Relaxed structures: P63mc CdS(10-10) on Fm-3m Mg2Ge(110)

5 cells of CdS(10-10) on 5 of Mg2Ge(110), with [1-21-3] along [1-1-2]; the film is strained by +3.6% and −2.2% in the plane and −0.9% along its normal. The learned potential PET-MAD placed the film on the substrate, for up to three pairs of terminations. DFT then relaxed up to 6 Å on each side of the interface, with the rest of the substrate held and the rest of the film rigid, and the same atoms of each slab alone.

The interface (60 Cd, 50 Ge, 100 Mg and 60 S atoms), relaxed in r2SCAN+rVV10:
270
Lattice="4.4848 6.3425 0 -13.4545 12.685 0 0 0 56" pbc="T T F"
Ge -2.241 3.172 7.202
Ge 2.243 3.172 7.202
Ge -6.726 9.514 7.202
Ge -2.241 9.514 7.202
Ge -6.726 15.857 7.202
Mg 0.001 1.714 7.294
Mg -4.484 4.628 7.297
Mg 0.001 4.628 7.297
Mg -4.484 8.056 7.294
Mg 0.001 8.056 7.294
Mg -8.969 10.97 7.297
Mg -4.484 10.97 7.297
Mg -8.969 14.399 7.294
Mg -4.484 14.399 7.294
Mg -8.969 17.313 7.297
Ge 0 0 9.417
Mg -2.241 4.731 9.447
Mg 2.244 4.731 9.447
Ge -4.485 6.343 9.417
Ge 0 6.343 9.417
Mg -6.727 7.954 9.448
Mg -2.242 7.954 9.448
Mg 2.243 7.954 9.448
Mg -11.211 11.074 9.447
Mg -6.726 11.074 9.447
Mg -2.241 11.074 9.447
Ge -8.97 12.685 9.417
Ge -4.485 12.685 9.417
Mg -11.212 14.297 9.448
Mg -6.727 14.297 9.448
Mg 0 1.586 11.715
Ge -2.242 3.171 11.715
Ge 2.242 3.171 11.715
Mg -4.485 4.757 11.715
Mg 0 4.757 11.715
Mg -4.485 7.928 11.715
Mg 0 7.928 11.715
Ge -6.727 9.514 11.715
Ge -2.242 9.514 11.715
Mg -8.97 11.099 11.715
Mg -4.485 11.099 11.715
Mg -8.97 14.271 11.715
Mg -4.485 14.271 11.715
Ge -6.727 15.856 11.715
Mg -8.97 17.442 11.715
Ge 0 0 13.957
Mg -2.242 4.757 13.957
Mg 2.242 4.757 13.957
Ge -4.485 6.342 13.957
Ge 0 6.343 13.957
Mg -6.727 7.928 13.957
Mg -2.242 7.928 13.957
Mg 2.242 7.928 13.957
Mg -11.212 11.099 13.957
Mg -6.727 11.099 13.957
Mg -2.242 11.099 13.957
Ge -8.97 12.685 13.957
Ge -4.485 12.685 13.957
Mg -11.212 14.271 13.957
Mg -6.727 14.271 13.957
Mg 0 1.586 16.2
Ge -2.242 3.171 16.2
Ge 2.242 3.171 16.2
Mg -4.485 4.757 16.2
Mg 0 4.757 16.2
Mg -4.485 7.928 16.2
Mg 0 7.928 16.2
Ge -6.727 9.514 16.2
Ge -2.242 9.514 16.2
Mg -8.97 11.099 16.2
Mg -4.485 11.099 16.2
Mg -8.97 14.271 16.2
Mg -4.485 14.271 16.2
Ge -6.727 15.856 16.2
Mg -8.97 17.442 16.2
Ge 0 0 18.442
Mg -2.242 4.757 18.442
Mg 2.242 4.757 18.442
Ge -4.485 6.342 18.442
Ge 0 6.343 18.442
Mg -6.727 7.928 18.442
Mg -2.242 7.928 18.442
Mg 2.242 7.928 18.442
Mg -11.212 11.099 18.442
Mg -6.727 11.099 18.442
Mg -2.242 11.099 18.442
Ge -8.97 12.685 18.442
Ge -4.485 12.685 18.442
Mg -11.212 14.271 18.442
Mg -6.727 14.271 18.442
Mg 0 1.586 20.685
Ge -2.242 3.171 20.685
Ge 2.242 3.171 20.685
Mg -4.485 4.757 20.685
Mg 0 4.757 20.685
Mg -4.485 7.928 20.685
Mg 0 7.928 20.685
Ge -6.727 9.514 20.685
Ge -2.242 9.514 20.685
Mg -8.97 11.099 20.685
Mg -4.485 11.099 20.685
Mg -8.97 14.271 20.685
Mg -4.485 14.271 20.685
Ge -6.727 15.856 20.685
Mg -8.97 17.442 20.685
Mg -2.247 4.742 22.913
Ge -0.005 6.328 22.943
Ge -4.48 6.35 22.898
Mg -2.229 7.928 22.934
Mg 2.247 7.897 22.917
Mg -6.729 7.954 22.911
Mg -6.73 11.137 22.916
Mg -2.233 11.105 22.924
Ge -8.97 12.721 22.904
Mg -11.239 14.254 22.942
Ge -8.977 18.991 22.922
Mg 2.235 4.728 22.971
Mg -11.2 11.097 22.954
Ge -4.473 12.698 22.964
Mg -6.711 14.298 22.979
Ge -2.262 3.114 25.117
Mg -4.495 4.742 25.117
Mg -4.485 7.984 25.103
Ge -6.717 9.583 25.082
Mg -0.017 1.498 25.219
Ge 2.186 3.098 25.193
Mg -0.07 4.688 25.162
Mg -0.024 7.922 25.204
Ge -2.208 9.516 25.155
Mg -4.385 11.038 25.177
Mg -9.023 11.209 25.19
Mg -8.961 14.357 25.163
Mg -4.415 14.381 25.171
Ge -6.678 15.907 25.248
Mg -8.957 17.386 25.224
Ge -4.482 6.404 27.207
Mg -6.782 11.232 27.232
Mg 2.06 4.769 27.258
Ge -4.458 12.626 27.32
Ge -8.931 12.906 27.3
Mg -2.312 4.705 27.374
Mg -2.253 7.881 27.373
Mg 2.264 7.854 27.435
Mg -6.72 8.022 27.436
Ge -9.053 18.886 27.373
Ge -0.088 6.332 27.452
Mg -6.608 14.349 27.521
Mg -2.039 11.046 27.61
Mg -11.031 11.315 27.944
Mg -11.48 14.304 27.888
S 1.354 3.66 29.346
S -1.521 9.239 29.256
S -5.486 15.689 29.327
S -3.316 12.478 29.423
Cd 1.158 9.342 29.514
Cd -6.901 9.942 29.597
Cd 3.514 5.313 29.768
Cd -4.437 6.734 29.757
Cd -8.816 13.766 29.825
S -11.237 12.921 30.117
Cd -0.519 5.789 30.159
S 2.639 7.466 30.912
Cd -3.109 10.153 30.949
S -7.121 12.215 30.939
Cd -5.052 13.64 30.886
S -3.005 5.074 30.985
S -8.852 16.057 30.997
Cd 0.537 1.929 31.053
S -5.185 8.726 31.086
Cd -11.03 10.647 31.225
S -0.367 6.176 33.055
Cd -4.111 4.646 33.232
S -3.985 13.834 33.206
Cd 1.956 7.102 33.337
S -2.051 10.116 33.263
Cd -7.777 12.235 33.34
S 1.436 2.409 33.354
Cd -6.081 8.376 33.397
S -10.136 11.302 33.432
Cd -9.666 16.007 33.362
S -2.552 3.06 34.453
Cd -0.168 3.972 34.47
S 3.726 5.597 34.453
S -4.346 6.866 34.453
Cd -1.962 7.777 34.47
S -6.14 10.671 34.453
Cd -3.756 11.583 34.47
Cd -11.829 12.851 34.47
S -7.934 14.477 34.453
Cd -5.55 15.388 34.47
S 0.589 4.328 36.867
Cd 2.971 5.241 36.851
Cd -5.102 6.51 36.851
S -1.205 8.133 36.867
Cd 1.177 9.047 36.851
S -9.278 9.402 36.867
Cd -6.896 10.315 36.851
S -2.999 11.939 36.867
S -11.072 13.207 36.867
Cd -8.69 14.121 36.851
Cd 0.729 2.069 38.032
S -3.449 4.963 38.016
Cd -1.065 5.874 38.032
S 2.829 7.5 38.016
S -5.243 8.769 38.016
Cd -2.859 9.68 38.032
Cd -10.932 10.948 38.032
S -7.037 12.574 38.016
Cd -4.653 13.485 38.032
S -8.831 16.38 38.016
S 1.485 2.425 40.43
Cd -4.205 4.607 40.414
S -0.308 6.23 40.43
Cd 2.074 7.144 40.414
Cd -5.999 8.412 40.414
S -2.102 10.036 40.43
S -10.175 11.304 40.43
Cd -7.793 12.218 40.414
S -3.896 13.841 40.43
Cd -9.587 16.023 40.414
S -2.552 3.06 41.578
Cd -0.168 3.972 41.595
S 3.726 5.597 41.578
S -4.346 6.866 41.578
Cd -1.962 7.777 41.595
S -6.14 10.671 41.578
Cd -3.756 11.583 41.595
Cd -11.829 12.851 41.595
S -7.934 14.477 41.578
Cd -5.55 15.388 41.595
S 0.589 4.328 43.992
Cd 2.971 5.241 43.976
Cd -5.102 6.51 43.976
S -1.205 8.133 43.992
Cd 1.177 9.047 43.976
S -9.278 9.402 43.992
Cd -6.896 10.315 43.976
S -2.999 11.939 43.992
S -11.072 13.207 43.992
Cd -8.69 14.121 43.976
Cd 0.685 2.05 45.084
Cd -1.109 5.856 45.084
Cd -2.903 9.661 45.084
Cd -10.976 10.93 45.084
Cd -4.697 13.467 45.084
S -3.486 4.943 45.164
S 2.793 7.48 45.164
S -5.28 8.748 45.164
S -7.074 12.554 45.164
S -8.868 16.359 45.164
S 1.419 2.406 47.509
S -0.375 6.212 47.509
S -2.169 10.017 47.509
S -10.242 11.286 47.509
S -3.963 13.823 47.509
Cd -4.209 4.57 47.628
Cd 2.069 7.107 47.628
Cd -6.003 8.375 47.628
Cd -7.797 12.181 47.628
Cd -9.591 15.986 47.628
Cd -0.577 3.789 48.111
Cd -2.371 7.595 48.111
Cd -4.165 11.4 48.111
Cd -12.238 12.669 48.111
Cd -5.959 15.206 48.111
S -2.721 2.949 48.828
S 3.558 5.486 48.828
S -4.515 6.755 48.828
S -6.309 10.56 48.828
S -8.103 14.366 48.828

The strained slab of P63mc CdS(10-10) alone (60 Cd and 60 S atoms), relaxed in r2SCAN+rVV10:
120
Lattice="4.4848 6.3425 0 -13.4545 12.685 0 0 0 33.6" pbc="T T F"
S 0.44 4.221 7.196
S -1.354 8.027 7.195
S -9.426 9.295 7.195
S -3.148 11.832 7.195
S -11.22 13.101 7.195
Cd 2.583 5.061 7.913
Cd -5.49 6.33 7.912
Cd 0.789 8.867 7.912
Cd -7.283 10.136 7.912
Cd -9.076 13.941 7.912
Cd 0.742 2.034 8.393
Cd -1.052 5.84 8.393
Cd -2.846 9.645 8.394
Cd -10.918 10.913 8.393
Cd -4.64 13.45 8.394
S -3.496 4.945 8.512
S 2.782 7.482 8.513
S -5.291 8.751 8.513
S -7.084 12.556 8.512
S -8.878 16.361 8.513
S 1.462 2.404 10.863
Cd -4.234 4.588 10.937
S -0.332 6.21 10.864
Cd 2.045 7.125 10.937
Cd -6.028 8.393 10.937
S -2.126 10.015 10.864
S -10.198 11.284 10.864
Cd -7.822 12.198 10.937
S -3.92 13.821 10.864
Cd -9.616 16.004 10.937
S -2.537 3.06 12.03
Cd -0.153 3.971 12.046
S 3.742 5.597 12.03
S -4.331 6.865 12.03
Cd -1.947 7.776 12.046
S -6.125 10.671 12.03
Cd -3.741 11.582 12.046
Cd -11.814 12.85 12.046
S -7.919 14.476 12.03
Cd -5.535 15.387 12.046
S 0.604 4.327 14.444
Cd 2.986 5.24 14.428
Cd -5.086 6.509 14.428
S -1.19 8.132 14.444
Cd 1.192 9.046 14.428
S -9.263 9.401 14.444
Cd -6.88 10.314 14.428
S -2.984 11.938 14.444
S -11.057 13.206 14.444
Cd -8.674 14.12 14.428
Cd 0.744 2.068 15.609
S -3.434 4.962 15.593
Cd -1.05 5.873 15.609
S 2.845 7.499 15.593
S -5.228 8.768 15.593
Cd -2.844 9.679 15.609
Cd -10.917 10.947 15.609
S -7.022 12.573 15.593
Cd -4.638 13.484 15.609
S -8.816 16.379 15.593
S 1.501 2.424 18.007
Cd -4.189 4.606 17.991
S -0.293 6.229 18.007
Cd 2.089 7.143 17.991
Cd -5.983 8.412 17.991
S -2.087 10.035 18.007
S -10.16 11.303 18.007
Cd -7.777 12.217 17.991
S -3.881 13.84 18.007
Cd -9.571 16.023 17.991
S -2.537 3.06 19.155
Cd -0.153 3.971 19.172
S 3.742 5.597 19.155
S -4.331 6.865 19.155
Cd -1.947 7.776 19.172
S -6.125 10.671 19.155
Cd -3.741 11.582 19.172
Cd -11.814 12.85 19.172
S -7.919 14.476 19.155
Cd -5.535 15.387 19.172
S 0.604 4.327 21.569
Cd 2.986 5.24 21.553
Cd -5.086 6.509 21.553
S -1.19 8.132 21.569
Cd 1.192 9.046 21.553
S -9.263 9.401 21.569
Cd -6.88 10.314 21.553
S -2.984 11.938 21.569
S -11.057 13.206 21.569
Cd -8.674 14.12 21.553
Cd 0.7 2.049 22.661
S -3.471 4.942 22.741
Cd -1.094 5.855 22.661
S 2.808 7.479 22.741
S -5.264 8.748 22.741
Cd -2.888 9.66 22.661
Cd -10.96 10.929 22.661
S -7.058 12.553 22.741
Cd -4.681 13.466 22.661
S -8.852 16.359 22.741
S 1.434 2.406 25.086
S -0.36 6.211 25.086
S -2.154 10.017 25.086
S -10.227 11.285 25.086
S -3.948 13.822 25.086
Cd -4.194 4.569 25.205
Cd 2.085 7.106 25.205
Cd -5.988 8.374 25.205
Cd -7.782 12.18 25.205
Cd -9.576 15.985 25.205
Cd -0.562 3.788 25.688
Cd -2.356 7.594 25.688
Cd -4.15 11.399 25.688
Cd -12.222 12.668 25.688
Cd -5.944 15.205 25.688
S -2.706 2.948 26.405
S 3.573 5.486 26.405
S -4.499 6.754 26.405
S -6.293 10.559 26.405
S -8.087 14.365 26.405
